Relaxed crystal structures

TbPt2In (P63/mmc), relaxed in r2SCAN:
{"group": "P6_3/mmc", "cell": {"a": 4.548, "c": 9.028}, "sites": [["Tb", "2c", "1/3", "2/3", 0.25], ["Pt", "4f", "1/3", "2/3", 0.5911], ["In", "2a", 0, 0, 0]]}

AcPt2Al (Pnma), relaxed in r2SCAN:
{"group": "Pnma", "cell": {"a": 7.469, "b": 4.338, "c": 10.825}, "sites": [["Ac", "4c", 0.1493, 0.25, 0.1381], ["Pt", "4c", 0.1457, 0.25, 0.8025], ["Pt", "4c", 0.2017, 0.25, 0.4338], ["Al", "4c", 0.4717, 0.25, 0.8972]]}

TbPt2In (Pnma), relaxed in r2SCAN:
{"group": "Pnma", "cell": {"a": 7.501, "b": 4.273, "c": 10.106}, "sites": [["Tb", "4c", 0.2041, 0.25, 0.1723], ["Pt", "4c", 0.0664, 0.25, 0.8583], ["Pt", "4c", 0.2603, 0.25, 0.4682], ["In", "4c", 0.4492, 0.25, 0.8904]]}

AcPt2Al (P63/mmc), relaxed in r2SCAN:
{"group": "P6_3/mmc", "cell": {"a": 4.371, "c": 10.715}, "sites": [["Ac", "2c", "1/3", "2/3", 0.25], ["Pt", "4f", "1/3", "2/3", 0.5595], ["Al", "2a", 0, 0, 0]]}

AcPt2In (P63/mmc), relaxed in r2SCAN:
{"group": "P6_3/mmc", "cell": {"a": 4.639, "c": 10.195}, "sites": [["Ac", "2c", "1/3", "2/3", 0.25], ["Pt", "4f", "1/3", "2/3", 0.5663], ["In", "2a", 0, 0, 0]]}

TbPt2Al (P63/mmc), relaxed in r2SCAN:
{"group": "P6_3/mmc", "cell": {"a": 4.317, "c": 9.254}, "sites": [["Tb", "2c", "1/3", "2/3", 0.25], ["Pt", "4f", "1/3", "2/3", 0.5817], ["Al", "2a", 0, 0, 0]]}

AcPt2In (Pnma), relaxed in r2SCAN:
{"group": "Pnma", "cell": {"a": 7.942, "b": 4.396, "c": 10.899}, "sites": [["Ac", "4c", 0.1494, 0.25, 0.1399], ["Pt", "4c", 0.1335, 0.25, 0.82], ["Pt", "4c", 0.2322, 0.25, 0.4349], ["In", "4c", 0.4758, 0.25, 0.896]]}

TbPt2Al (Pnma), relaxed in r2SCAN:
{"group": "Pnma", "cell": {"a": 6.951, "b": 4.236, "c": 10.068}, "sites": [["Tb", "4c", 0.2151, 0.25, 0.172], ["Pt", "4c", 0.0731, 0.25, 0.8361], ["Pt", "4c", 0.2434, 0.25, 0.4649], ["Al", "4c", 0.4425, 0.25, 0.8962]]}
